Relaxed structures: amorphous SiO2/HfO2 with an oxide layer of 75% Ag and 25% Li

Each slab has the added oxide between SiO2 below and HfO2 above. Learned potentials melted, quenched and relaxed it. DFT then relaxed only its middle, for up to 12 steps.

A slab (Ag6Hf24Li2O100Si24), relaxed in r2SCAN:
156
Lattice="10.5 0 0 0 10.5 0 0 0 28" pbc="T T F"
O 7.79 6.24 5.325
O 10.41 6.859 5.315
O 4.939 6.402 5.377
O 6.233 4.165 5.55
O 9.533 4.225 5.655
O 2.525 7.428 5.7
O 0.733 9.463 5.686
O 2.498 0.951 5.865
O 7.831 2.153 5.947
Si 6.339 5.727 5.88
Si 9.263 5.832 5.907
O 10.414 1.648 5.971
Si 0.988 7.881 6.035
O 5.089 1.95 6.109
Si 1.001 0.464 6.313
Si 6.422 2.822 6.418
Si 9.294 2.764 6.381
Si 3.802 6.824 6.492
Si 3.625 1.691 6.777
O 2.949 3.075 7.263
O 3.467 5.588 7.525
O 6.349 5.993 7.487
O 9.305 6.053 7.532
O 4.55 7.909 7.457
O 0.857 7.606 7.638
O 0.977 0.293 7.919
O 1.061 4.887 7.874
O 3.947 0.714 8.01
O 9.174 3.035 8.004
O 6.599 3.22 8.004
O 7.126 8.416 7.962
Si 2.572 4.368 8.137
Si 5.906 7.375 8.192
Si 0.24 6.236 8.268
O 9.079 9.995 8.65
O 6.504 0.295 8.755
Si 7.905 3.385 8.982
Si 7.565 9.588 8.981
Si 4.98 0.482 9.248
Si 0.119 10.3 9.253
O 7.909 4.93 9.537
Li 2.577 8.615 9.617
O 2.922 4.366 9.711
O 0.088 6.539 9.81
O 5.759 6.979 9.795
O 4.627 9.472 9.932
O 0.921 9.162 9.995
O 4.983 1.692 10.309
O 7.566 2.471 10.274
O 10.363 0.908 10.41
O 7.146 9.056 10.52
Si 6.781 5.467 10.599
O 5.706 4.267 10.715
Si 5.664 8.437 10.749
O 1.71 2.541 10.889
O 2.488 7.149 11.043
Si 6.096 2.671 11.054
Si 2.259 4.006 11.166
Si 0.882 6.609 11.221
O 1.019 5.011 11.507
Si 0.633 1.616 11.669
O 7.337 6.272 11.794
Li 0.73 9.226 11.896
O 4.892 7.961 12.047
Ag 9.086 4.356 12.103
O 0.147 7.446 12.344
Si 3.32 7.621 12.411
O 10.032 2.39 12.494
O 3.175 4.109 12.482
O 1.57 0.639 12.582
O 6.203 2.388 12.595
O 2.602 8.97 12.84
O 3.192 6.513 13.524
Ag 9.027 6.646 13.604
Ag 6.908 3.999 13.776
Si 2.34 10.29 13.802
Si 2.948 4.929 13.922
Ag 4.681 2.221 14.423
O 3.759 0.179 14.457
Ag 9.916 2.89 14.519
O 1.508 4.806 14.621
O 4.273 4.515 14.758
O 1.115 9.93 14.782
O 7.679 5.585 14.876
Ag 0.842 7.555 14.915
O 6.283 1.082 16.415
O 9.657 0.975 16.505
O 9.785 3.685 16.5
O 2.746 6.171 16.545
O 9.916 6.221 16.47
O 6.239 9.047 16.529
O 2.622 0.917 16.643
O 2.803 8.923 16.589
O 9.626 8.967 16.587
O 2.708 3.622 16.723
O 6.262 4.001 16.662
Hf 8.163 5.005 16.683
Hf 4.407 10.339 16.713
Hf 4.346 4.835 16.805
Hf 1.071 4.99 16.822
Hf 0.91 10.266 16.84
Hf 7.953 10.346 16.94
O 4.757 6.521 17.903
O 7.839 6.582 17.903
Hf 6.241 2.444 18.044
Hf 2.793 7.603 18.039
Hf 9.781 7.601 18.04
Hf 9.717 2.362 18.11
Hf 6.237 7.845 18.127
O 4.519 1.239 18.212
Hf 2.678 2.263 18.156
O 1.034 6.481 18.315
O 0.887 1.202 18.379
O 7.938 1.241 18.378
O 0.914 3.759 18.532
O 8.054 3.772 18.506
O 0.971 8.984 18.485
O 4.487 9.057 18.525
O 4.486 3.742 18.557
O 7.975 9.072 18.57
O 2.733 2.623 20.207
O 6.231 2.622 20.207
O 9.731 2.622 20.209
O 2.729 7.872 20.209
O 6.232 7.872 20.211
O 9.731 7.872 20.211
O 2.735 5.148 20.401
O 6.231 5.147 20.404
O 9.732 5.145 20.407
O 2.733 10.397 20.403
O 6.234 10.397 20.403
O 9.731 10.396 20.408
Hf 0.983 4.034 20.691
Hf 4.482 4.033 20.692
Hf 7.981 4.034 20.692
Hf 0.982 9.283 20.695
Hf 4.482 9.284 20.692
Hf 7.982 9.283 20.697
Hf 2.733 1.37 21.79
Hf 6.233 1.368 21.791
Hf 9.732 1.368 21.792
Hf 2.734 6.617 21.791
Hf 6.232 6.618 21.793
Hf 9.733 6.618 21.793
O 0.983 0.22 22.218
O 4.484 0.221 22.217
O 7.981 0.221 22.222
O 0.983 2.66 22.161
O 4.482 2.661 22.164
O 7.978 2.66 22.163
O 0.985 5.468 22.216
O 4.483 5.47 22.22
O 7.981 5.471 22.217
O 0.982 7.908 22.165
O 4.478 7.911 22.162
O 7.982 7.91 22.168

A slab (Ag6Hf24Li2O100Si24), relaxed in r2SCAN:
156
Lattice="10.5 0 0 0 10.5 0 0 0 28" pbc="T T F"
O 7.074 5.351 5.089
O 8.519 3.264 5.16
O 4.987 6.878 5.249
O 9.658 9.838 5.281
O 0.181 1.954 5.429
O 0.359 4.674 5.441
O 5.812 2.971 5.528
O 2.232 6.563 5.519
O 10.15 7.222 5.452
O 7.643 7.976 5.53
O 3.707 4.437 5.564
Si 6.57 6.749 5.74
Si 7.146 3.866 5.758
Si 9.993 3.36 5.852
Si 3.713 6.039 5.912
Si 0.732 6.16 6.021
Si 9.18 8.419 5.957
Si 0.029 0.477 6.08
O 3.584 1.677 6.172
Si 4.358 3.107 6.261
O 1.559 10.446 6.289
Si 2.772 0.63 7.131
O 6.54 6.491 7.328
O 7.267 3.893 7.383
O 9.779 0.637 7.525
O 9.819 3.483 7.463
O 3.912 6.239 7.516
O 9.44 8.628 7.576
O 0.684 6.24 7.651
O 3.672 9.899 7.732
O 4.418 3.445 7.832
Si 8.556 4.02 8.337
Si 5.299 6.483 8.34
O 2.139 1.494 8.359
Si 9.726 9.904 8.601
O 8.817 5.601 8.66
O 5.246 7.98 8.92
Si 10.248 6.261 9.03
Si 4.563 9.438 9.116
Si 4.675 3.71 9.389
O 5.204 5.304 9.473
O 0.538 10.048 9.527
O 8.393 10.072 9.483
O 5.788 10.438 9.557
Si 2.114 2.172 9.805
O 8.608 3.348 9.776
O 0.578 2.589 9.905
O 10.223 7.559 9.913
O 3.076 3.508 9.989
O 5.624 2.723 10.137
O 0.265 5.056 10.179
Li 2.213 5.334 10.406
O 3.614 9.211 10.421
Si 10.043 3.62 10.503
Si 7.165 10.37 10.479
O 2.199 1.03 10.966
Si 0.976 10.425 11.037
O 2.854 6.769 11.336
O 7.702 1.203 11.356
Si 2.915 8.341 11.602
O 6.955 9.243 11.61
Ag 6.429 3.728 11.762
O 1.479 9.102 11.824
O 10.217 0.514 11.884
O 9.659 3.13 11.993
Ag 9.92 7.177 11.982
Ag 7.08 7.208 12.062
Si 9.046 1.605 12.18
Ag 4.678 5.851 12.156
O 6.706 5.391 12.994
O 3.623 8.542 13.105
Ag 7.718 9.448 13.59
O 8.773 1.628 13.771
O 9.819 6.495 13.999
Si 3.468 8.009 14.602
O 3.894 6.404 14.676
Ag 6.994 5.634 14.974
O 0.958 0.259 15.227
O 1.885 8.033 15.219
Hf 9.685 1.069 15.385
O 1.8 4.949 15.497
Hf 0.373 6.499 15.473
O 8.51 9.977 15.512
O 4.351 8.853 15.643
Si 3.289 5.449 15.847
O 4.314 4.32 16.441
Hf 1.275 9.487 16.667
O 9.471 2.559 16.771
O 10.152 8.008 16.784
O 7.121 5.693 17.069
O 3.066 6.424 17.108
O 6.574 0.334 17.249
O 10.076 5.413 17.164
O 6.657 8.288 17.197
O 10.139 0.072 17.401
Hf 8.309 9.445 17.439
Hf 5.004 9.495 17.409
O 3.019 10.361 17.379
Li 1.23 4.308 17.546
O 6.494 3.294 17.595
Hf 8.411 4.182 17.605
Si 5.038 4.021 17.869
O 1.386 2.587 18.328
O 4.394 2.743 18.623
Hf 6.698 6.843 18.631
O 1.373 8.171 18.597
Hf 10.198 6.833 18.69
Hf 2.906 1.326 18.8
Hf 6.64 1.57 18.809
Hf 10.165 1.584 18.751
O 4.754 7.978 18.785
Hf 2.922 7.039 18.906
O 8.488 7.945 18.881
O 5.063 5.268 18.963
O 8.449 2.744 19.088
O 8.266 0.208 19.173
O 4.894 0.262 19.223
O 8.415 5.438 19.245
O 1.381 5.596 19.246
O 1.273 0.279 19.365
O 3.107 1.359 20.887
O 6.612 1.355 20.887
O 10.11 1.358 20.89
O 3.107 6.61 20.889
O 6.612 6.606 20.884
O 10.113 6.607 20.884
O 3.111 4.08 21.084
O 6.611 4.078 21.077
O 10.111 4.079 21.086
O 3.11 9.331 21.086
O 6.611 9.328 21.08
O 10.11 9.33 21.081
Hf 1.361 5.195 21.373
Hf 4.861 5.194 21.368
Hf 8.361 5.193 21.367
Hf 1.359 10.445 21.373
Hf 4.861 10.443 21.369
Hf 8.361 10.445 21.371
Hf 3.11 2.607 22.473
Hf 6.61 2.608 22.47
Hf 10.11 2.607 22.477
Hf 3.109 7.858 22.474
Hf 6.611 7.856 22.47
Hf 10.11 7.857 22.47
O 1.36 1.313 22.848
O 4.86 1.311 22.842
O 8.361 1.313 22.846
O 1.358 6.562 22.847
O 4.862 6.56 22.843
O 8.361 6.562 22.84
O 1.361 3.755 22.9
O 4.861 3.753 22.895
O 8.357 3.755 22.897
O 1.357 9.005 22.898
O 4.861 9.002 22.897
O 8.359 9.004 22.898

A slab (Ag6Hf24Li2O100Si24), relaxed in r2SCAN:
156
Lattice="10.5 0 0 0 10.5 0 0 0 28" pbc="T T F"
O 1.726 0.815 5.242
O 8.563 4.352 5.296
O 4.494 1.259 5.441
O 8.873 7.211 5.375
O 9.904 9.843 5.363
O 7.326 1.817 5.566
O 9.898 2.016 5.6
O 2.766 3.223 5.623
O 5.592 3.574 5.847
Si 0.227 0.651 5.904
Si 2.967 1.622 5.934
O 6.58 5.995 5.904
Si 8.563 2.838 5.981
Si 8.208 5.837 5.951
Si 5.797 2.002 6.109
O 1.761 5.754 6.128
Si 9.53 8.482 6.191
Si 2.728 4.519 6.577
Si 5.654 4.928 6.712
O 0.451 7.987 6.745
O 4.114 5.325 6.838
Si 1.43 6.865 7.279
O 8.553 8.902 7.404
O 0.432 0.506 7.52
O 2.876 1.287 7.528
O 8.64 5.703 7.522
O 8.455 3.114 7.595
O 5.712 1.647 7.68
O 2.737 7.598 7.909
O 2.188 3.916 7.992
O 6.353 4.644 8.159
Si 7.969 4.474 8.369
Si 1.719 0.686 8.503
O 0.811 6.047 8.531
O 6.681 10.021 8.822
Si 8.082 9.222 8.901
O 2.058 9.762 9.041
Si 6.084 0.975 9.093
Si 1.422 4.706 9.189
Si 2.607 8.332 9.371
O 9.05 10.321 9.628
O 1.535 1.534 9.848
O 0.313 3.729 9.782
O 7.251 1.792 9.881
O 8.398 4.498 9.892
O 8.024 7.98 9.909
O 4.897 0.551 10.128
O 4.039 8.507 10.05
O 2.168 5.274 10.534
O 1.598 7.778 10.508
Si 8.464 0.964 10.617
Si 0.621 2.486 10.78
Si 4.782 9.623 10.941
O 9.678 1.863 11.084
O 10.141 6.16 11.2
Si 8.747 5.293 11.251
Si 1.258 6.421 11.314
Si 7.376 7.788 11.403
O 6.034 8.708 11.408
O 7.387 6.157 11.479
O 7.826 0.293 11.943
O 1.33 2.884 12.153
O 4.026 10.104 12.315
O 9.024 4.287 12.488
O 8.063 8.156 12.797
O 1.721 6.505 12.872
Ag 2.348 1.566 13.346
Si 7.578 0.679 13.499
Ag 3.891 6.874 13.595
O 5.962 0.916 13.659
Si 8.306 3.585 13.747
O 6.738 3.801 13.68
Ag 2.382 4.41 13.684
O 8.554 1.965 13.761
Si 4.715 10.365 13.793
Ag 0.018 6.956 14.165
O 5.219 8.963 14.336
O 5.94 6.404 14.412
Hf 7.065 8.099 14.559
O 8.022 10.093 14.596
O 3.522 0.461 14.752
Ag 0.206 2.204 14.972
O 3.885 3.687 15.124
O 9.015 4.034 15.151
Hf 5.666 4.548 15.168
Ag 10.114 9.825 15.232
O 8.833 7.447 15.351
O 1.375 9.56 16.503
O 6.545 3.092 16.574
Hf 2.887 0.449 16.727
O 1.698 2.307 16.712
O 6.791 8.63 16.673
O 4.786 5.418 16.788
O 2.168 5.502 16.882
Hf 8.439 3.805 17.108
O 7.528 5.674 17.069
Hf 3.355 3.887 17.163
Hf 8.464 7.584 17.316
O 4.156 1.881 17.465
O 9.304 1.929 17.51
Li 3.361 7.201 17.453
O 4.09 9.655 17.531
Li 8.283 0.358 17.555
O 10.33 7.113 17.772
O 9.306 9.394 17.961
O 10.104 4.247 18.159
Hf 0.701 9.035 18.345
Hf 0.56 2.322 18.398
Hf 5.859 2.319 18.419
Hf 1.015 5.69 18.433
Hf 5.745 9.011 18.381
Hf 5.92 5.677 18.453
O 4.782 7.294 18.633
O 6.733 0.447 18.741
O 1.614 0.461 18.746
O 4.697 3.989 18.768
O 2.003 3.808 18.912
O 7.3 3.82 18.936
O 1.993 7.489 18.936
O 7.282 7.423 18.986
O 0.737 2.163 20.561
O 5.987 2.163 20.568
O 0.735 5.664 20.563
O 5.985 5.665 20.568
O 0.735 9.162 20.563
O 5.984 9.164 20.569
O 3.266 2.164 20.761
O 8.514 2.164 20.765
O 3.264 5.663 20.762
O 8.512 5.667 20.766
O 3.263 9.164 20.762
O 8.512 9.165 20.765
Hf 2.152 0.414 21.046
Hf 2.153 3.912 21.046
Hf 2.151 7.413 21.046
Hf 7.401 0.415 21.053
Hf 7.403 3.915 21.052
Hf 7.399 7.415 21.055
Hf 9.99 2.164 22.149
Hf 9.988 5.664 22.149
Hf 9.988 9.164 22.149
Hf 4.738 2.163 22.152
Hf 4.736 5.662 22.152
Hf 4.735 9.163 22.153
O 0.783 0.415 22.517
O 6.032 0.413 22.525
O 0.784 3.912 22.517
O 6.032 3.913 22.522
O 0.783 7.414 22.52
O 6.031 7.414 22.527
O 3.591 0.414 22.575
O 8.843 0.415 22.578
O 3.592 3.914 22.576
O 8.844 3.916 22.577
O 3.59 7.414 22.574
O 8.843 7.416 22.578

A slab (Ag6Hf24Li2O100Si24), relaxed in r2SCAN:
156
Lattice="10.5 0 0 0 10.5 0 0 0 28" pbc="T T F"
O 9.453 1.031 5.273
O 2.692 1.472 5.286
O 0.976 9.902 5.265
O 3.265 4.152 5.508
O 4.354 6.725 5.531
O 9.105 8.671 5.472
O 3.424 9.337 5.458
O 8.498 3.562 5.655
Si 9.963 10.041 5.785
O 0.69 3.065 5.904
O 5.934 4.643 5.943
Si 2.359 10.477 5.88
Si 2.338 2.895 6.036
O 8.193 6.123 5.999
Si 9.647 2.476 6.068
Si 4.397 5.188 6.146
Si 4.208 8.184 6.278
Si 7.524 4.675 6.383
Si 8.807 7.499 6.605
O 5.645 8.907 6.557
O 9.979 10.101 7.407
O 2.252 0.192 7.512
O 10.143 7.243 7.468
O 9.347 2.107 7.631
O 2.799 2.696 7.592
O 3.351 7.867 7.631
O 3.961 5.355 7.715
O 7.769 8.031 7.712
Si 6.704 9.219 7.742
O 7.481 0.161 7.759
O 7.533 4.379 7.97
Si 9.003 0.622 8.188
Si 2.952 1.328 8.457
Si 3.072 6.487 8.467
O 1.5 6.109 8.6
O 4.458 0.77 8.721
Li 0.83 9.606 8.798
Si 0.002 6.609 8.913
O 5.904 9.137 9.171
O 9.532 5.435 9.373
Si 7.914 4.985 9.486
O 9.55 0.354 9.647
O 2.104 1.407 9.82
O 7.014 6.174 9.898
O 3.778 6.852 9.882
O 0.08 7.932 9.902
Si 4.786 10.117 9.915
Ag 6.209 2.261 10.231
Li 5.696 7.223 10.18
O 3.512 9.221 10.307
O 7.846 3.698 10.516
O 5.368 0.451 11.137
O 1.9 3.674 11.135
Si 3.08 7.774 11.205
Si 9.528 0.604 11.255
Si 1.777 2.062 11.303
O 2.169 6.348 11.48
Si 0.18 8.242 11.533
O 8.124 1.234 11.64
O 0.208 1.654 11.595
O 1.716 8.666 11.798
O 9.816 9.604 11.841
Si 2.284 4.904 12.143
O 10.095 7.002 12.352
O 4.2 7.807 12.399
O 2.659 1.495 12.499
Hf 7.884 3.209 12.564
O 3.736 4.591 12.747
Ag 7.08 10.054 12.75
O 9.099 4.646 12.982
Ag 4.244 0.069 13.205
O 6.215 3.974 13.226
O 1.166 4.955 13.323
Si 10.231 5.713 13.356
O 6.613 8.082 13.358
Ag 1.463 10.482 13.747
Si 5.103 7.753 13.777
Si 4.888 4.638 13.896
O 8.341 1.872 14.034
O 5.026 6.209 14.351
Ag 2.321 2.648 14.696
O 10.076 6.327 14.839
O 4.558 8.935 14.834
Ag 7.992 7.278 14.858
Si 9.507 1.434 15.028
O 10.115 10.387 15.017
O 0.11 2.637 15.116
O 4.387 3.67 15.113
O 3.9 1.065 16.465
O 6.664 4.158 16.545
O 6.649 8.449 16.53
O 6.433 1.039 16.592
O 9.014 1.505 16.587
O 1.395 8.134 16.631
Hf 5.243 9.872 16.63
Hf 5.275 2.75 16.726
O 1.426 4.606 16.696
Hf 0.216 6.33 16.731
O 1.097 1.05 16.977
Hf 0.034 9.718 17.032
Hf 10.463 3.016 17.197
O 9.401 7.804 17.215
O 9.403 4.894 17.253
O 3.689 6.356 17.997
O 3.782 9.597 18.011
Hf 2.665 1.077 18.122
O 3.769 3.034 18.063
Hf 7.772 1.149 18.217
Hf 7.654 4.487 18.187
Hf 7.666 8.228 18.189
Hf 2.651 4.697 18.284
Hf 2.603 7.991 18.279
O 8.983 9.988 18.275
O 8.965 2.823 18.596
O 6.388 2.766 18.681
O 1.316 2.885 18.726
O 1.167 6.358 18.696
O 6.94 6.359 18.666
O 1.289 9.765 18.71
O 6.43 9.908 18.672
O 2.421 1.1 20.355
O 7.672 1.099 20.356
O 2.421 4.593 20.353
O 7.67 4.596 20.357
O 2.419 8.098 20.35
O 7.668 8.097 20.355
O 5.143 1.095 20.544
O 5.142 4.591 20.549
O 10.391 4.598 20.549
O 5.141 8.093 20.547
O 10.393 1.102 20.551
O 10.391 8.098 20.551
Hf 1.01 2.85 20.839
Hf 6.26 2.844 20.837
Hf 1.005 6.347 20.834
Hf 6.256 6.343 20.838
Hf 1.007 9.85 20.837
Hf 6.258 9.845 20.837
Hf 3.675 1.093 21.938
Hf 8.924 1.099 21.942
Hf 3.672 4.591 21.938
Hf 8.923 4.596 21.942
Hf 3.67 8.093 21.936
Hf 8.92 8.096 21.941
O 2.38 2.848 22.314
O 7.629 2.847 22.314
O 2.376 6.348 22.306
O 7.625 6.35 22.313
O 2.377 9.845 22.31
O 7.626 9.847 22.313
O 4.822 2.84 22.363
O 10.072 2.85 22.367
O 4.816 6.341 22.362
O 10.068 6.346 22.363
O 4.819 9.844 22.36
O 10.068 9.849 22.362

A slab (Ag6Hf24Li2O100Si24), relaxed in r2SCAN:
156
Lattice="10.5 0 0 0 10.5 0 0 0 28" pbc="T T F"
O 9.097 1.572 5.066
O 8.231 4.339 5.155
O 7.171 6.848 5.157
O 8.261 9.441 5.212
O 0.413 10.182 5.456
Si 9.341 0.075 5.717
O 5.529 4.785 5.827
Si 7.1 5.345 5.837
Si 7.196 8.347 5.844
O 3.192 10.084 5.807
Si 8.939 3.014 5.858
O 5.653 8.899 5.862
O 5.599 0.946 6.041
O 2.897 3.779 6.28
O 10.487 3.394 6.369
Si 4.717 10.113 6.427
Si 1.708 10.411 6.439
O 1.726 1.472 6.878
O 7.702 2.66 6.882
Si 1.526 3.075 6.943
Si 4.393 4.19 6.885
Si 6.295 1.896 7.179
O 9.164 0.213 7.335
O 7.541 5.536 7.396
O 7.702 8.119 7.374
O 5.116 2.912 7.581
O 1.435 9.415 7.696
O 4.487 10.1 8.036
O 4.138 5.215 8.118
Si 7.386 6.855 8.34
O 6.744 0.899 8.37
O 1.603 3.578 8.476
Si 8.28 0.438 8.656
O 5.848 6.997 8.839
O 9.094 1.717 9.205
Si 1.557 9.227 9.314
Si 4.923 5.819 9.435
O 8.419 6.689 9.523
O 0.743 7.881 9.648
Si 4.379 9.935 9.659
O 3.079 8.942 9.775
O 8.226 9.791 9.771
O 5.939 4.609 9.924
Si 1.25 3.906 10.016
Ag 4.492 2.77 10.061
O 1.569 5.466 10.09
O 5.703 9.208 10.26
O 0.886 10.394 10.251
O 10.19 3.724 10.367
O 4.041 0.761 10.452
Si 9.199 2.477 10.593
O 4.161 6.324 10.759
Si 0.957 6.771 10.777
O 7.764 3.042 10.991
Si 7.133 9.507 10.966
O 2.105 3.095 11.143
Si 8.461 6.762 11.129
Si 6.79 4.265 11.296
O 10.015 6.501 11.436
O 7.719 8.105 11.621
Si 0.374 0.285 11.75
O 9.756 1.452 11.697
O 7.618 5.558 11.802
O 1.962 7.132 11.987
O 7.025 0.103 12.11
Si 3.556 6.761 12.249
O 5.774 3.8 12.402
Ag 5.048 1.223 12.533
O 10.175 9.488 12.465
O 1.583 0.954 12.624
Si 1.967 2.576 12.734
O 4.106 8.122 12.91
O 3.689 5.537 13.286
O 3.37 2.724 13.548
Ag 5.827 9.16 13.526
O 0.912 3.401 13.616
Ag 10.493 5.282 13.646
O 9.391 7.145 13.777
Si 9.662 8.763 13.845
Ag 2.358 8.961 13.953
Hf 4.88 4.128 14.133
O 8.161 9.104 14.481
Ag 7.349 0.745 14.655
O 5.84 2.395 14.83
O 6.299 5.53 14.936
O 0.339 9.145 14.893
Hf 7.664 7.063 15.037
Li 2.12 3.677 15.08
O 4.244 4.143 16.173
O 9.006 6.814 16.395
O 9.511 0.619 16.668
O 6.559 7.459 16.664
Hf 5.542 2.423 16.788
O 1.494 4.015 16.799
O 1.58 0.624 16.859
O 9.495 3.985 16.895
Hf 0.344 9.48 16.91
O 1.238 7.52 16.962
Hf 5.631 5.618 17.079
O 6.662 0.933 17.312
Hf 10.459 5.689 17.338
Hf 10.451 2.314 17.364
O 6.551 3.881 17.518
O 3.845 5.954 17.989
O 3.74 9.247 17.954
O 3.932 2.19 18.065
O 9.271 9.037 18.067
Hf 2.769 4.056 18.26
Hf 8.173 0.287 18.355
Hf 2.826 0.451 18.4
Hf 7.889 7.494 18.38
Hf 2.662 7.613 18.379
Li 8.291 4.041 18.588
O 9.108 2.071 18.75
O 1.441 2.375 18.845
O 1.476 5.69 18.843
O 9.275 6.017 18.801
O 6.484 6.053 18.843
O 1.367 9.376 18.838
O 6.875 9.245 18.931
O 2.58 0.553 20.486
O 7.832 0.56 20.492
O 2.582 4.057 20.487
O 7.832 4.051 20.492
O 2.582 7.555 20.491
O 7.831 7.555 20.491
O 0.053 0.554 20.681
O 5.304 0.556 20.682
O 0.054 4.056 20.683
O 5.304 4.054 20.685
O 0.053 7.555 20.685
O 5.305 7.554 20.686
Hf 1.169 2.305 20.968
Hf 6.422 2.305 20.978
Hf 1.17 5.806 20.973
Hf 6.419 5.804 20.975
Hf 1.169 9.305 20.971
Hf 6.419 9.306 20.973
Hf 3.832 0.553 22.071
Hf 9.085 0.554 22.076
Hf 3.832 4.053 22.074
Hf 9.085 4.054 22.076
Hf 3.833 7.553 22.075
Hf 9.084 7.554 22.075
O 2.538 2.306 22.441
O 2.538 5.805 22.448
O 7.789 5.806 22.448
O 2.538 9.309 22.446
O 7.789 9.308 22.446
O 4.98 2.302 22.5
O 7.789 2.308 22.455
O 10.233 2.304 22.497
O 4.98 5.803 22.5
O 10.231 5.805 22.499
O 4.979 9.304 22.497
O 10.231 9.305 22.499

A slab (Ag6Hf24Li2O100Si24), relaxed in r2SCAN:
156
Lattice="10.5 0 0 0 10.5 0 0 0 28" pbc="T T F"
O 8.393 4.509 5.075
O 8.244 7.063 5.065
O 7.973 9.884 5.15
O 0.347 5.81 5.287
O 7.394 2.097 5.417
O 5.726 4.216 5.55
O 3.001 4.612 5.579
Si 9.213 5.822 5.602
O 9.852 1.128 5.753
Si 8.248 0.815 5.926
Si 7.237 3.66 5.854
Si 8.273 8.459 5.907
O 0.649 3.451 5.997
Si 1.443 4.853 6.09
O 4.195 2.248 6.186
Si 4.308 3.884 6.274
O 9.821 8.393 6.343
Si 0.405 1.994 6.634
O 1.873 1.411 6.884
O 9.158 5.789 7.229
O 1.326 9.439 7.153
Si 3.43 1.327 7.274
O 7.431 8.527 7.322
O 3.8 10.243 7.379
O 7.784 0.582 7.48
O 7.485 3.846 7.467
O 1.698 5.361 7.62
Si 0.031 8.687 7.746
O 4.382 4.26 7.878
O 3.086 7.684 7.941
O 10.147 2.132 8.029
Si 2.68 9.255 8.001
Si 8.338 4.94 8.325
Si 7.905 9.722 8.361
Si 1.965 6.646 8.559
O 0.535 7.417 8.617
O 3.798 1.893 8.746
O 9.495 9.501 8.69
Si 4.759 3.145 9.081
O 7.405 5.919 9.218
O 6.201 2.471 9.326
O 9.341 4.216 9.34
Li 1.843 3.966 9.386
Si 9.882 2.682 9.544
O 2.473 9.578 9.591
O 7.052 10.251 9.637
O 2.518 5.88 9.854
Si 7.088 1.337 10.141
O 8.628 1.838 10.192
O 0.773 2.799 10.278
O 4.152 3.908 10.375
O 5.126 6.417 10.365
Si 3.876 5.486 10.704
Si 6.738 6.183 10.699
Si 2.707 9.586 11.212
O 7.35 7.539 11.345
O 4.133 10.283 11.539
O 6.37 1.279 11.593
O 6.862 4.915 11.66
O 2.629 8.054 11.781
O 1.482 10.402 11.89
Ag 1.885 3.271 12.144
O 3.314 5.507 12.197
Si 5.384 0.261 12.471
Ag 8.782 4.736 12.499
O 8.939 9.368 12.6
Si 7.59 8.508 12.658
O 6.292 9.484 12.824
Si 2.96 6.948 12.964
Ag 6.388 3.201 13.185
Ag 0.031 8.011 13.216
Si 1.302 0.544 13.386
O 10.38 1.376 13.494
O 10.485 4.055 13.51
O 2.45 1.626 13.635
O 4.308 7.29 13.7
Li 8.825 0.354 13.812
O 4.994 1.12 13.759
O 1.636 6.557 13.819
O 7.671 7.672 14.048
Si 10.042 2.718 14.431
O 1.324 9.863 14.482
O 8.453 2.596 14.717
Ag 5.203 5.329 14.688
O 3.279 3.951 14.809
Hf 1.42 4.789 15.041
Hf 3.746 2.042 15.201
O 7.471 5.193 15.171
Ag 5.01 8.163 15.374
O 0.597 3.053 15.621
Hf 8.589 6.81 15.56
O 10.302 5.813 15.875
O 5.531 2.496 15.952
Hf 7.172 3.52 16.246
O 9.972 0.743 16.265
O 10.154 8.317 16.449
Hf 0.954 9.905 16.488
O 2.535 1.082 16.587
O 2.178 5.481 16.826
O 5.593 8.903 17.14
O 2.242 8.385 17.19
O 7.805 7.058 17.324
Hf 0.779 6.866 17.45
O 8.584 3.224 17.636
O 6.49 4.671 17.721
Hf 9.529 1.509 18.001
O 3.481 3.193 18.342
Hf 7.233 8.816 18.343
Hf 3.999 8.594 18.44
O 8.305 10.447 18.408
Hf 3.319 5.208 18.537
O 0.559 0.032 18.589
Hf 2.411 1.544 18.61
Hf 7.964 5.406 18.786
O 9.928 6.183 18.793
O 4.714 6.581 18.758
O 3.223 10.283 18.845
O 0.598 2.562 18.988
O 1.952 6.641 19.208
O 5.785 9.454 19.47
O 7.254 7.136 19.855
O 9.448 8.39 20.148
O 8.867 4.253 20.286
O 3.825 4.712 20.446
Hf 10.25 10.242 20.52
O 3.842 1.333 20.606
O 6.455 1.331 20.555
O 9.162 1.435 20.584
O 6.353 4.778 20.565
O 3.892 8.182 20.57
O 1.071 4.805 20.789
Hf 0.401 6.801 20.771
Hf 5.332 3.059 20.942
Hf 0 3.003 21.049
Hf 5.438 6.592 20.972
O 1.142 1.146 21.113
O 1.164 8.75 21.319
Hf 5.239 10.272 21.284
Hf 8.013 8.014 21.643
O 6.038 8.54 21.773
Hf 7.924 4.706 21.967
O 9.317 6.438 21.979
Hf 7.792 1.392 22.12
Hf 2.618 4.808 22.091
O 8.752 9.913 22.082
Hf 2.858 8.155 22.228
Hf 2.718 1.528 22.252
O 6.686 3.145 22.45
O 3.965 3.129 22.482
O 4.043 6.42 22.491
O 6.887 6.38 22.469
O 1.589 6.563 22.533
O 9.161 3.062 22.601
O 1.487 3.138 22.654
O 3.419 10.11 22.677
O 6.176 0.449 22.859
